Relaxed structures: Fm-3m Ag(110) on P63mc AlN(11-20)

9 cells of Ag(110) on 4 of AlN(11-20), with [1-1-2] along [0001]; the film is strained by +1.3% and −0.6% in the plane and +0.0% along its normal. The learned potential PET-MAD placed the film on the substrate, for up to three pairs of terminations. DFT then relaxed up to 6 Å on each side of the interface, with the rest of the substrate held and the rest of the film rigid, and the same atoms of each slab alone.

The interface (Ag72Al96N96), relaxed in r2SCAN+rVV10:
264
Lattice="4.9718 0 0 0 21.4883 0 0 0 43.2" pbc="T T F"
N 3.107 0.896 7.105
N 0.623 4.478 7.107
N 3.107 6.269 7.105
N 0.623 9.85 7.107
N 3.107 11.641 7.105
N 0.623 15.223 7.107
N 3.107 17.013 7.105
N 0.623 20.595 7.107
Al 4.869 0.734 7.277
Al 2.385 4.64 7.274
Al 4.869 6.106 7.277
Al 2.385 10.012 7.274
Al 4.869 11.478 7.277
Al 2.385 15.384 7.274
Al 4.869 16.85 7.277
Al 2.385 20.756 7.274
N 0.591 1.79 8.626
Al 2.488 1.804 8.589
Al 0.001 3.568 8.588
N 3.077 3.582 8.624
N 0.591 7.162 8.626
Al 2.488 7.176 8.589
Al 0.001 8.94 8.588
N 3.077 8.954 8.624
N 0.591 12.534 8.626
Al 2.488 12.548 8.589
Al 0.001 14.312 8.588
N 3.077 14.327 8.624
N 0.591 17.906 8.626
Al 2.488 17.921 8.589
Al 0.001 19.684 8.588
N 3.077 19.699 8.624
N 3.063 0.905 10.182
Al 4.963 0.891 10.201
N 0.577 4.468 10.181
Al 2.478 4.482 10.2
N 3.063 6.277 10.182
Al 4.963 6.263 10.201
N 0.577 9.84 10.181
Al 2.478 9.854 10.2
N 3.063 11.649 10.182
Al 4.963 11.635 10.201
N 0.577 15.212 10.181
Al 2.478 15.226 10.2
N 3.063 17.021 10.182
Al 4.963 17.007 10.201
N 0.577 20.584 10.181
Al 2.478 20.598 10.2
N 0.582 1.79 11.734
Al 2.478 1.794 11.736
N 3.068 3.582 11.733
Al 4.963 3.579 11.736
N 0.582 7.162 11.734
Al 2.478 7.166 11.736
N 3.068 8.954 11.733
Al 4.963 8.951 11.736
N 0.582 12.534 11.734
Al 2.478 12.538 11.736
N 3.068 14.326 11.733
Al 4.963 14.323 11.736
N 0.582 17.906 11.734
Al 2.478 17.91 11.736
N 3.068 19.698 11.733
Al 4.963 19.695 11.736
N 3.066 0.895 13.282
Al 4.963 0.895 13.282
N 0.58 4.477 13.282
Al 2.478 4.477 13.282
N 3.066 6.267 13.282
Al 4.963 6.267 13.282
N 0.58 9.849 13.282
Al 2.478 9.849 13.282
N 3.066 11.639 13.282
Al 4.963 11.639 13.282
N 0.58 15.221 13.282
Al 2.478 15.221 13.282
N 3.066 17.012 13.282
Al 4.963 17.012 13.282
N 0.58 20.593 13.282
Al 2.478 20.593 13.282
N 0.58 1.791 14.833
Al 2.478 1.791 14.833
N 3.066 3.581 14.833
Al 4.963 3.581 14.833
N 0.58 7.163 14.833
Al 2.478 7.163 14.833
N 3.066 8.954 14.833
Al 4.963 8.954 14.833
N 0.58 12.535 14.833
Al 2.478 12.535 14.833
N 3.066 14.326 14.833
Al 4.963 14.326 14.833
N 0.58 17.907 14.833
Al 2.478 17.907 14.833
N 3.066 19.698 14.833
Al 4.963 19.698 14.833
N 3.066 0.895 16.384
Al 4.963 0.895 16.384
N 0.58 4.477 16.384
Al 2.478 4.477 16.384
N 3.066 6.267 16.384
Al 4.963 6.267 16.384
N 0.58 9.849 16.384
Al 2.478 9.849 16.384
N 3.066 11.639 16.384
Al 4.963 11.639 16.384
N 0.58 15.221 16.384
Al 2.478 15.221 16.384
N 3.066 17.012 16.384
Al 4.963 17.012 16.384
N 0.58 20.593 16.384
Al 2.478 20.593 16.384
N 0.58 1.791 17.935
Al 2.478 1.791 17.935
N 3.066 3.581 17.935
Al 4.963 3.581 17.935
N 0.58 7.163 17.935
Al 2.478 7.163 17.935
N 3.066 8.954 17.935
Al 4.963 8.954 17.935
N 0.58 12.535 17.935
Al 2.478 12.535 17.935
N 3.066 14.326 17.935
Al 4.963 14.326 17.935
N 0.58 17.907 17.935
Al 2.478 17.907 17.935
N 3.066 19.698 17.935
Al 4.963 19.698 17.935
N 3.06 0.899 19.504
Al 4.961 0.895 19.497
N 0.569 4.47 19.49
Al 2.468 4.471 19.49
N 3.053 6.261 19.486
Al 4.95 6.265 19.485
Al 2.475 9.849 19.478
N 0.581 9.854 19.475
N 3.076 11.637 19.473
Al 4.971 11.639 19.484
N 0.592 15.227 19.485
Al 2.488 15.225 19.48
Al 0.001 17.017 19.487
N 3.075 17.019 19.489
N 0.578 20.587 19.506
Al 2.479 20.595 19.5
N 3.045 3.578 21.048
Al 4.943 3.571 21.034
N 0.552 7.166 21.03
Al 2.45 7.169 21.029
N 3.054 8.955 21.015
Al 4.947 8.955 21.009
N 0.606 12.531 21.033
Al 2.502 12.532 21.009
Al 0.019 14.317 21.03
N 3.095 14.324 21.016
N 0.594 17.912 21.04
Al 2.489 17.922 21.029
N 0.565 1.774 21.062
Al 2.465 1.786 21.069
N 3.065 19.716 21.073
Al 4.968 19.707 21.075
N 3.122 11.609 22.549
N 0.552 4.514 22.573
Al 2.441 4.496 22.602
N 3.017 6.27 22.588
Al 4.905 6.281 22.597
Al 2.477 9.838 22.597
N 0.59 9.857 22.561
Al 0.037 11.634 22.612
N 0.645 15.226 22.584
Al 2.527 15.217 22.576
Al 0.025 16.991 22.587
N 3.111 16.992 22.577
N 3.066 0.898 22.657
Al 4.96 0.893 22.655
N 0.583 20.588 22.672
Al 2.479 20.602 22.664
Al 2.513 12.619 23.943
Al 4.878 3.577 24.02
Al 4.862 8.866 23.965
N 3.205 14.281 24.006
Al 2.459 17.936 24.009
N 0.62 1.895 24.068
N 3.062 3.622 24.123
N 0.529 7.164 24.111
Al 2.352 7.235 24.072
N 3.062 8.917 24.064
N 0.706 12.558 24.093
Al 0.054 14.267 24.076
N 0.639 17.885 24.087
N 3.111 19.636 24.137
Al 2.448 1.885 24.153
Al 4.944 19.606 24.167
Ag 2.166 4.733 25.959
Ag 0.271 16.681 26.009
Ag 3.606 0.074 26.074
Ag 4.021 6.978 26.074
Ag 1.599 11.92 26.237
Ag 3.33 14.498 26.239
Ag 1.916 19.33 26.23
Ag 0.348 2.289 26.288
Ag 0.231 9.561 26.417
Ag 1.452 7.081 27.416
Ag 2.825 2.359 27.544
Ag 4.637 4.711 27.491
Ag 4.134 12.02 27.523
Ag 0.9 14.405 27.52
Ag 2.73 16.882 27.472
Ag 4.447 19.16 27.499
Ag 1.11 0.019 27.598
Ag 2.734 9.575 27.568
Ag 2.087 4.768 28.921
Ag 3.787 7.182 28.904
Ag 0.245 16.773 28.943
Ag 3.608 0.028 29.001
Ag 0.33 2.429 29.036
Ag 1.781 12.015 28.997
Ag 3.467 14.393 28.996
Ag 1.956 19.132 29.018
Ag 0.286 9.571 29.088
Ag 1.12 0.044 30.443
Ag 2.796 2.44 30.434
Ag 4.482 4.835 30.412
Ag 1.206 7.167 30.371
Ag 2.775 9.581 30.426
Ag 4.36 11.99 30.417
Ag 1.056 14.382 30.426
Ag 2.755 16.752 30.417
Ag 4.437 19.133 30.419
Ag 3.603 0.043 31.845
Ag 0.289 2.43 31.845
Ag 1.946 4.818 31.845
Ag 3.603 7.206 31.845
Ag 0.289 9.593 31.845
Ag 1.946 11.981 31.845
Ag 3.603 14.369 31.845
Ag 0.289 16.756 31.845
Ag 1.946 19.144 31.845
Ag 1.119 0.047 33.265
Ag 2.776 2.434 33.265
Ag 4.433 4.822 33.265
Ag 1.119 7.21 33.265
Ag 2.776 9.597 33.265
Ag 4.433 11.985 33.265
Ag 1.119 14.372 33.265
Ag 2.776 16.76 33.265
Ag 4.433 19.148 33.265
Ag 3.603 0.045 34.764
Ag 0.289 2.432 34.764
Ag 1.946 4.82 34.764
Ag 3.603 7.207 34.764
Ag 0.289 9.595 34.764
Ag 1.946 11.982 34.764
Ag 3.603 14.37 34.764
Ag 0.289 16.758 34.764
Ag 1.946 19.145 34.764
Ag 1.116 0.045 36.08
Ag 2.773 2.433 36.08
Ag 4.43 4.82 36.08
Ag 1.116 7.208 36.08
Ag 2.773 9.596 36.08
Ag 4.43 11.983 36.08
Ag 1.116 14.371 36.08
Ag 2.773 16.758 36.08
Ag 4.43 19.146 36.08

The strained slab of Fm-3m Ag(110) alone (Ag72), relaxed in r2SCAN+rVV10:
72
Lattice="4.9718 0 0 0 21.4883 0 0 0 23.04" pbc="T T F"
Ag 3.593 0.048 6.562
Ag 0.279 2.435 6.562
Ag 1.936 4.822 6.562
Ag 3.595 7.21 6.562
Ag 0.277 9.597 6.563
Ag 1.938 11.984 6.561
Ag 3.592 14.374 6.562
Ag 0.279 16.761 6.564
Ag 1.937 19.149 6.562
Ag 1.108 0.046 7.879
Ag 2.766 2.433 7.879
Ag 4.423 4.821 7.879
Ag 1.11 7.207 7.879
Ag 2.765 9.596 7.879
Ag 4.424 11.984 7.878
Ag 1.107 14.371 7.878
Ag 2.765 16.76 7.88
Ag 4.424 19.148 7.879
Ag 3.594 0.042 9.381
Ag 0.279 2.432 9.382
Ag 1.937 4.817 9.381
Ag 3.595 7.207 9.381
Ag 0.28 9.593 9.382
Ag 1.937 11.981 9.381
Ag 3.595 14.369 9.381
Ag 0.279 16.756 9.383
Ag 1.937 19.141 9.382
Ag 1.109 0.041 10.796
Ag 2.766 2.428 10.797
Ag 4.422 4.817 10.796
Ag 1.109 7.203 10.796
Ag 2.765 9.591 10.797
Ag 4.422 11.979 10.796
Ag 1.108 14.365 10.796
Ag 2.765 16.753 10.798
Ag 4.423 19.142 10.797
Ag 3.594 0.04 12.244
Ag 0.28 2.428 12.244
Ag 1.937 4.816 12.244
Ag 3.594 7.203 12.244
Ag 0.28 9.591 12.244
Ag 1.937 11.978 12.244
Ag 3.594 14.366 12.244
Ag 0.28 16.754 12.244
Ag 1.937 19.141 12.244
Ag 1.109 0.044 13.664
Ag 2.767 2.432 13.664
Ag 4.424 4.819 13.664
Ag 1.109 7.207 13.664
Ag 2.767 9.595 13.664
Ag 4.424 11.982 13.664
Ag 1.109 14.37 13.664
Ag 2.767 16.758 13.664
Ag 4.424 19.145 13.664
Ag 3.594 0.042 15.163
Ag 0.279 2.43 15.163
Ag 1.937 4.817 15.163
Ag 3.594 7.205 15.163
Ag 0.279 9.592 15.163
Ag 1.937 11.98 15.163
Ag 3.594 14.368 15.163
Ag 0.279 16.755 15.163
Ag 1.937 19.143 15.163
Ag 1.107 0.043 16.479
Ag 2.764 2.43 16.479
Ag 4.421 4.818 16.479
Ag 1.107 7.205 16.479
Ag 2.764 9.593 16.479
Ag 4.421 11.981 16.479
Ag 1.107 14.368 16.479
Ag 2.764 16.756 16.479
Ag 4.421 19.143 16.479
